Relaxed surfaces of Li4LaP2 (R-3m)

Miller indices refer to the conventional cell with roughly a = 4.2 Å, c = 23.4 Å. A slab's termination, or an adsorbate's site, needn't be the most stable one. Unless it was free, the lattice is the bulk crystal's, which may come from another functional.

A (0001) slab with Li4 beyond the crystal's formula (1 La, 8 Li and 2 P atoms), relaxed in r2SCAN:
11
Lattice="4.2025 0 0 -2.1013 3.6395 0 0 0 26.7037" pbc="T T F"
Li 0 0 7.246
Li 0 2.426 8.895
Li 2.101 1.213 10.095
Li 0 0 10.936
P 0 2.426 11.399
La 2.101 1.213 13.352
P 0 0 15.305
Li 0 2.426 15.767
Li 2.101 1.213 16.609
Li 0 0 17.809
Li 0 2.426 19.458

A (0001) slab with Li2 beyond the crystal's formula (2 La, 10 Li and 4 P atoms), relaxed in r2SCAN:
16
Lattice="4.2025 0 0 -2.1013 3.6395 0 0 0 32.5038" pbc="T T F"
Li 0 0 7.674
Li 0 2.426 9.161
Li 2.101 1.213 9.902
P 0 0 10.418
La 0 2.426 12.322
P 2.101 1.213 14.342
Li 0 0 14.596
Li 0 2.426 15.613
Li 2.101 1.213 16.891
Li 0 0 17.908
P 0 2.426 18.161
La 2.101 1.213 20.182
P 0 0 22.086
Li 0 2.426 22.601
Li 2.101 1.213 23.343
Li 0 0 24.83

A (0001) slab with Li6 beyond the crystal's formula (2 La, 14 Li and 4 P atoms), relaxed in r2SCAN:
20
Lattice="4.2025 0 0 0 7.279 0 0 0 26.7037" pbc="T T F"
Li 0 7.256 7.489
Li 0 2.769 8.699
Li 2.101 5.761 8.882
Li 2.101 1.177 9.91
Li 0 4.899 10.317
Li 0 0.024 10.854
Li 2.101 3.618 10.922
P 0 2.444 11.395
P 2.101 6.048 11.453
La 2.101 1.223 13.273
La 0 4.843 13.43
P 0 0.017 15.251
P 2.101 3.622 15.309
Li 0 2.448 15.781
Li 2.101 6.042 15.849
Li 2.101 1.167 16.386
Li 0 4.889 16.794
Li 0 0.305 17.822
Li 2.101 3.297 18.004
Li 2.101 6.089 19.215

A (0001) slab (2 La, 8 Li and 4 P atoms), relaxed in r2SCAN:
14
Lattice="4.2025 0 0 -2.1013 3.6395 0 0 0 30.0182" pbc="T T F"
Li 0 0 7.911
Li 0 2.426 8.883
P 2.101 1.213 9.05
La 0 0 11.112
P 0 2.426 13.068
Li 2.101 1.213 13.392
Li 0 0 14.388
Li 0 2.426 15.63
Li 2.101 1.213 16.626
P 0 0 16.95
La 0 2.426 18.906
P 2.101 1.213 20.968
Li 0 0 21.135
Li 0 2.426 22.107

A (0001) slab with La3P2 beyond the crystal's formula (6 La, 12 Li and 8 P atoms), relaxed in r2SCAN:
26
Lattice="4.2025 0 0 0 7.279 0 0 0 31.261" pbc="T T F"
La 0 2.427 8.788
La 2.101 6.063 8.788
P 2.101 1.213 10.499
P 0 4.853 10.5
Li 0 0 11.185
Li 2.101 3.639 11.184
Li 0 2.427 12.239
Li 2.101 6.065 12.238
Li 2.101 1.213 13.137
Li 0 4.853 13.138
P 0 0 13.783
P 2.101 3.64 13.783
La 0 2.426 15.63
La 2.101 6.066 15.631
P 2.101 1.213 17.478
P 0 4.853 17.478
Li 0 0 18.124
Li 2.101 3.639 18.123
Li 0 2.427 19.022
Li 2.101 6.066 19.022
Li 2.101 1.213 20.076
Li 0 4.853 20.077
P 0 0 20.762
P 2.101 3.639 20.761
La 0 2.429 22.473
La 2.101 6.065 22.473

A (0001) slab with LaLi2P2 beyond the crystal's formula (4 La, 14 Li and 8 P atoms), relaxed in r2SCAN:
26
Lattice="4.2025 0 0 0 7.279 0 0 0 30.0182" pbc="T T F"
Li 0 0.011 8.055
Li 0 2.629 8.522
Li 2.101 5.907 8.791
P 2.101 1.132 9.119
P 0 4.926 9.391
La 2.101 3.597 11.009
La 0 0.029 11.117
P 0 2.429 13.085
P 2.101 6.067 13.102
Li 0 4.849 13.349
Li 2.101 1.219 13.416
Li 2.101 3.655 14.357
Li 0 7.262 14.399
Li 0 2.443 15.619
Li 2.101 6.05 15.662
Li 2.101 1.208 16.602
Li 0 4.856 16.669
P 2.101 3.638 16.916
P 0 7.276 16.933
La 0 2.397 18.902
La 2.101 6.108 19.009
P 0 4.779 20.627
P 2.101 1.294 20.899
Li 2.101 3.798 21.227
Li 0 7.077 21.496
Li 0 2.415 21.963
